Relaxed structures: GaSb/In0.625Ga0.375As0.5625Sb0.4375 on GaSb(001)

Each layer is strained to the substrate's lattice, and an alloy is one quasirandom cell.

A superlattice of the two layers (As12Ga33In15Sb36), relaxed in r2SCAN:
96
Lattice="8.6394 0 0 0 8.6394 0 0 0 36.7029" pbc="T T T"
Ga 4.315 4.311 0.717
Ga 4.332 8.633 0.725
Ga 0.012 4.292 0.84
Ga 8.63 0.01 0.868
Sb 6.446 0.008 2.323
Sb 2.192 4.318 2.305
Sb 6.454 4.298 2.293
Sb 2.194 8.629 2.3
Ga 2.188 2.152 3.817
Ga 6.452 2.162 3.839
Ga 2.183 6.476 3.826
Ga 6.457 6.466 3.81
Sb 0.005 2.158 5.32
Sb 8.636 6.474 5.319
Sb 4.315 2.159 5.373
Sb 4.323 6.474 5.362
Ga 0.002 4.317 6.85
Ga 0.001 8.637 6.846
Ga 4.319 4.319 6.881
Ga 4.32 8.635 6.877
Sb 6.486 -0.001 8.381
Sb 2.154 4.318 8.385
Sb 6.486 4.317 8.384
Sb 2.154 8.637 8.384
Ga 2.159 2.16 9.907
Ga 6.481 2.157 9.904
Ga 2.158 6.477 9.903
Ga 6.482 6.479 9.9
Sb 4.322 2.16 11.431
Sb 8.638 2.162 11.423
Sb 0 6.479 11.418
Sb 4.321 6.479 11.422
Ga 8.632 4.323 12.938
Ga 0.005 8.638 12.931
Ga 4.327 4.325 12.954
Ga 4.315 8.635 12.952
Sb 2.15 4.323 14.45
Sb 2.148 -0.001 14.47
Sb 6.49 4.334 14.48
Sb 6.491 8.633 14.451
Ga 6.497 2.149 15.967
Ga 2.143 2.175 15.978
Ga 2.138 6.468 15.985
Ga 6.501 6.501 16.009
Sb 4.325 2.165 17.445
Sb 8.633 2.164 17.511
Sb 0.014 6.487 17.548
Sb 4.307 6.492 17.472
In 4.261 0.023 19.196
In 4.339 4.317 19.179
In 0.073 0.025 19.29
In 8.605 4.307 19.281
As 2.21 0.089 20.814
Sb 2.198 4.237 20.926
Sb 6.442 8.636 20.91
Sb 6.421 4.339 21.019
Ga 2.261 2.009 22.347
In 2.251 6.628 22.397
Ga 6.371 2.118 22.455
Ga 6.361 6.539 22.5
Sb 0.027 2.048 23.812
As 4.287 2.032 23.805
Sb 8.557 6.605 23.947
As 4.383 6.614 23.963
Ga 4.336 0.064 25.345
In 4.279 4.271 25.255
In 0.089 4.286 25.441
Ga 8.605 0.056 25.511
As 2.193 0.029 26.7
As 6.433 0.136 26.806
As 2.238 4.302 26.891
Sb 6.447 4.214 27.001
In 2.172 2.106 28.346
In 2.251 6.539 28.261
Ga 6.456 2.009 28.429
In 6.388 6.652 28.373
As 4.4 2.084 29.798
As 8.55 2.07 29.801
Sb 0.036 6.528 29.944
As 4.282 6.546 29.911
In 4.362 4.28 31.254
In 4.26 0.041 31.446
In 8.576 4.161 31.407
In 0.076 0.13 31.588
Sb 2.209 4.177 32.996
As 2.224 0.136 33.098
Sb 6.406 4.298 33.146
Sb 6.429 0.009 33.185
In 2.251 6.541 34.502
Ga 2.295 2.086 34.594
Ga 6.343 2.157 34.685
Ga 6.372 6.468 34.658
Sb 0.018 2.141 36.026
As 4.299 2.144 36.085
As 4.37 6.478 36.098
Sb 8.58 6.479 36.092
